Relaxed surfaces of NaAg2 (Fd-3m)

Miller indices refer to the conventional cell with roughly a = 7.9 Å. A slab's termination, or an adsorbate's site, needn't be the most stable one. Unless it was free, the lattice is the bulk crystal's, which may come from another functional.

A (111) slab (24 Ag and 12 Na atoms), relaxed in r2SCAN:
36
Lattice="5.5974 0 0 0 9.695 0 0 0 28.5308" pbc="T T F"
Ag 1.399 0.829 7.457
Na 4.198 2.408 7.953
Na 1.399 7.307 8.032
Ag 1.399 2.451 9.681
Ag 2.808 4.869 9.705
Ag 5.588 4.869 9.705
Ag 4.198 7.252 9.702
Ag 2.8 9.689 9.685
Ag 5.596 9.689 9.685
Na 4.198 2.422 11.375
Na 1.399 7.279 11.398
Ag 1.399 4.016 11.986
Ag 4.198 8.911 11.971
Na 1.399 0.814 12.526
Na 4.198 5.653 12.538
Ag 2.801 8.077 14.249
Ag 5.595 8.077 14.249
Ag 4.198 0.808 14.265
Ag 2.801 3.234 14.282
Ag 5.595 3.234 14.282
Ag 1.399 5.655 14.265
Na 1.399 0.802 16.004
Na 4.198 5.658 15.993
Ag 1.399 7.295 16.545
Ag 4.198 2.4 16.56
Na 1.399 4.032 17.133
Na 4.198 8.889 17.155
Ag 2.8 1.622 18.846
Ag 5.596 1.622 18.846
Ag 4.198 4.059 18.828
Ag 2.808 6.442 18.825
Ag 5.588 6.442 18.825
Ag 1.399 8.86 18.85
Na 1.399 4.003 20.499
Na 4.198 8.903 20.577
Ag 1.399 0.787 21.073

A (111) slab (12 Ag and 6 Na atoms), relaxed in r2SCAN with the first 6 atoms held:
18
Lattice="5.5974 0 0 -2.7987 4.8475 0 0 0 27.9595" pbc="T T F"
Ag -1.399 4.04 11.98
Na 4.198 0.808 12.552
Ag 1.399 0.808 14.265
Ag 0 3.232 14.265
Ag 2.799 3.232 14.265
Na 4.198 0.808 15.979
Ag 4.198 0.808 7.467
Na 1.399 2.424 7.859
Ag -1.399 2.427 9.7
Ag -2.796 4.846 9.7
Ag -0.003 4.846 9.7
Na 1.399 2.424 11.382
Ag 1.399 2.424 16.549
Na -1.399 4.04 17.111
Ag -0.011 1.61 18.832
Ag 2.81 1.61 18.832
Ag 1.399 4.052 18.832
Na -1.399 4.04 20.376

A (100) slab (32 Ag and 16 Na atoms), relaxed in r2SCAN:
48
Lattice="5.5974 0 0 0 11.1948 0 0 0 30.6519" pbc="T T F"
Ag 1.445 1.399 7.517
Ag 4.152 1.399 7.517
Na 2.799 4.173 8.278
Na 2.799 9.82 8.278
Ag 0 2.84 9.373
Ag 0 11.154 9.373
Ag 0 5.653 9.451
Ag 0 8.341 9.451
Na 2.799 1.399 10.36
Na 2.799 6.997 10.402
Ag 1.409 4.181 11.353
Ag 4.188 4.181 11.353
Ag 1.409 9.812 11.353
Ag 4.188 9.812 11.353
Na 0 1.399 12.333
Na 0 6.997 12.362
Ag 2.799 5.593 13.341
Ag 2.799 8.401 13.341
Ag 2.799 -0.001 13.354
Ag 2.799 2.799 13.354
Na 0 4.195 14.321
Na 0 9.799 14.321
Ag 1.4 1.399 15.333
Ag 4.198 1.399 15.333
Ag 1.399 6.997 15.319
Ag 4.199 6.997 15.319
Na 2.799 4.202 16.33
Na 2.799 9.792 16.33
Ag 0 2.803 17.311
Ag 0 5.597 17.298
Ag 0 8.397 17.298
Ag 0 11.19 17.311
Na 2.799 1.399 18.29
Na 2.799 6.997 18.318
Ag 1.39 4.215 19.299
Ag 4.208 4.215 19.299
Ag 1.39 9.779 19.299
Ag 4.208 9.779 19.299
Na 0 1.399 20.25
Na 0 6.997 20.292
Ag 2.799 0.055 21.201
Ag 2.799 2.744 21.201
Ag 2.799 5.556 21.279
Ag 2.799 8.437 21.279
Na 0 4.223 22.374
Na 0 9.771 22.374
Ag 1.354 6.997 23.135
Ag 4.244 6.997 23.135

A (311) slab (40 Ag and 20 Na atoms), relaxed in r2SCAN:
60
Lattice="9.695 0 0 3.2317 10.7182 0 0 0 26.7537" pbc="T T F"
Ag 4.069 6.086 7.655
Na 7.376 2.169 8.225
Na 8.99 7.511 8.219
Ag 4.8 0.017 8.643
Ag 6.451 5.357 8.629
Ag 12.114 8.029 8.647
Ag 9.705 0.046 8.693
Ag 0.796 2.629 8.699
Ag 1.624 5.37 8.65
Na 3.973 3.154 8.757
Na 5.604 8.578 8.755
Ag 8.89 4.65 9.769
Ag 10.48 9.971 9.781
Na 2.43 0.729 10.689
Na 4.061 6.082 10.704
Ag 5.66 1.231 10.961
Ag 1.622 3.902 11.005
Ag 6.49 3.879 10.98
Ag 7.288 6.582 10.979
Ag 8.06 9.25 10.963
Ag 3.218 9.253 11.004
Na 8.878 1.705 11.289
Na 10.492 7.069 11.283
Ag 4.049 3.171 12.175
Ag 5.647 8.518 12.168
Na 8.875 4.635 13.075
Na 10.483 9.99 13.076
Ag 1.618 2.435 13.373
Ag 6.465 2.423 13.378
Ag 2.424 5.116 13.377
Ag 3.229 7.796 13.381
Ag 8.077 7.808 13.376
Ag 4.04 10.475 13.377
Na 4.059 0.241 13.678
Na 5.667 5.596 13.678
Ag 8.896 1.713 14.586
Ag 10.493 7.06 14.578
Na 4.05 3.162 15.471
Na 5.664 8.526 15.465
Ag 1.63 0.978 15.75
Ag 3.226 6.329 15.749
Ag 6.483 0.981 15.79
Ag 7.254 3.649 15.775
Ag 8.052 6.352 15.774
Ag 8.883 9 15.793
Na 10.481 4.149 16.049
Na 12.112 9.502 16.064
Ag 4.063 0.26 16.973
Ag 5.652 5.581 16.985
Na 8.939 1.653 17.999
Na 10.569 7.078 17.997
Ag 2.429 2.202 18.107
Ag 3.223 4.861 18.103
Ag 8.092 4.874 18.125
Ag 4.052 7.602 18.055
Ag 4.837 10.185 18.061
Ag 9.743 10.214 18.11
Na 5.552 2.72 18.534
Na 7.166 8.062 18.529
Ag 10.473 4.145 19.099

A (331) slab (48 Ag and 24 Na atoms), relaxed in r2SCAN:
72
Lattice="11.1948 0 0 2.7987 12.1993 0 0 0 25.7162" pbc="T T F"
Ag 4.194 6.763 7.495
Na 4.201 11.876 7.722
Na 9.797 11.886 7.724
Ag 1.407 2.897 8.357
Ag 6.996 2.903 8.357
Ag 2.793 9.027 8.434
Ag 5.607 9.019 8.432
Ag 8.41 9.04 8.504
Ag 11.185 9.045 8.51
Na 7.015 6.153 8.846
Na 12.576 6.158 8.855
Na 4.204 4.079 9.272
Ag 6.974 11.235 9.26
Ag 12.622 11.246 9.252
Na 9.793 4.034 9.375
Ag 5.606 1.256 10.133
Ag 8.388 1.26 10.136
Ag 11.212 1.272 10.148
Ag 4.194 7.32 10.147
Ag 9.798 7.309 10.107
Ag 2.796 1.274 10.151
Na 4.199 10.589 10.864
Na 9.797 10.601 10.863
Ag 6.989 3.537 11.012
Ag 1.41 3.558 11.008
Na 6.992 8.652 11.29
Na 12.601 8.653 11.291
Ag 8.393 5.762 11.91
Ag 11.192 5.765 11.923
Ag 2.794 5.783 11.972
Ag 5.6 5.773 11.954
Ag 6.999 11.904 11.983
Ag 12.598 11.912 11.98
Na 4.201 2.889 12.604
Na 9.791 2.88 12.621
Ag 4.209 8.044 12.853
Ag 9.785 8.008 12.863
Na 1.403 0.972 13.095
Na 6.994 0.964 13.112
Ag 1.396 4.14 13.736
Ag 6.994 4.147 13.733
Ag 11.2 10.269 13.744
Ag 2.801 10.287 13.793
Ag 5.601 10.29 13.806
Ag 8.394 10.279 13.762
Na 7.002 7.4 14.426
Na 12.587 7.398 14.426
Ag 4.206 0.316 14.704
Ag 9.785 0.295 14.708
Na 4.196 5.451 14.853
Na 9.794 5.463 14.853
Ag 2.807 2.592 15.58
Ag 5.589 2.597 15.583
Ag 8.399 2.579 15.565
Ag 11.177 2.58 15.569
Ag 4.196 8.743 15.609
Ag 9.799 8.732 15.57
Na 4.201 12.018 16.342
Na 9.79 11.973 16.444
Ag 1.372 4.806 16.465
Ag 7.019 4.817 16.456
Na 6.978 9.899 16.871
Na 12.612 9.894 16.861
Ag 2.808 7.007 17.206
Ag 5.583 7.012 17.212
Ag 8.387 7.033 17.284
Ag 11.2 7.025 17.282
Ag 4.199 0.949 17.359
Ag 9.787 0.956 17.359
Na 4.196 4.166 17.992
Na 9.793 4.176 17.994
Ag 9.799 9.289 18.221

A (211) slab (28 Ag and 14 Na atoms), relaxed in r2SCAN with the first 14 atoms held:
42
Lattice="5.5974 0 0 0 13.7108 0 0 0 26.1308" pbc="T T F"
Ag 0 9.141 11.45
Ag 2.799 9.141 11.45
Ag 1.399 0 12.258
Na 4.198 1.714 12.258
Ag 4.198 6.855 12.258
Na 4.198 11.997 12.258
Ag 0 4.57 13.065
Ag 2.799 4.57 13.065
Ag 1.399 2.285 13.873
Na 1.399 7.427 13.873
Ag 4.198 9.141 13.873
Na 1.399 10.854 13.873
Ag 0 0 14.681
Ag 2.799 0 14.681
Na 1.399 1.655 7.394
Ag 4.198 0.073 7.452
Ag 0.046 4.535 8.311
Ag 2.752 4.535 8.311
Na 4.198 7.37 8.899
Na 4.198 10.952 8.934
Ag 4.198 2.286 9.074
Ag 1.399 9.073 9.068
Ag 0.002 13.707 9.846
Ag 2.797 13.707 9.846
Na 1.399 2.84 10.648
Na 1.399 6.291 10.63
Ag 1.399 11.416 10.626
Ag 4.198 4.585 10.66
Na 4.198 2.864 15.47
Ag 1.399 4.566 15.482
Na 4.198 6.303 15.474
Ag 4.198 11.429 15.543
Ag 0.009 9.137 16.285
Ag 2.789 9.137 16.285
Ag 4.198 0.054 17.071
Ag 1.399 6.915 17.086
Na 1.399 11.873 17.161
Na 1.399 1.764 17.259
Ag 2.819 4.667 17.873
Ag 5.577 4.667 17.873
Ag 4.198 2.363 18.457
Na 4.198 7.459 18.601
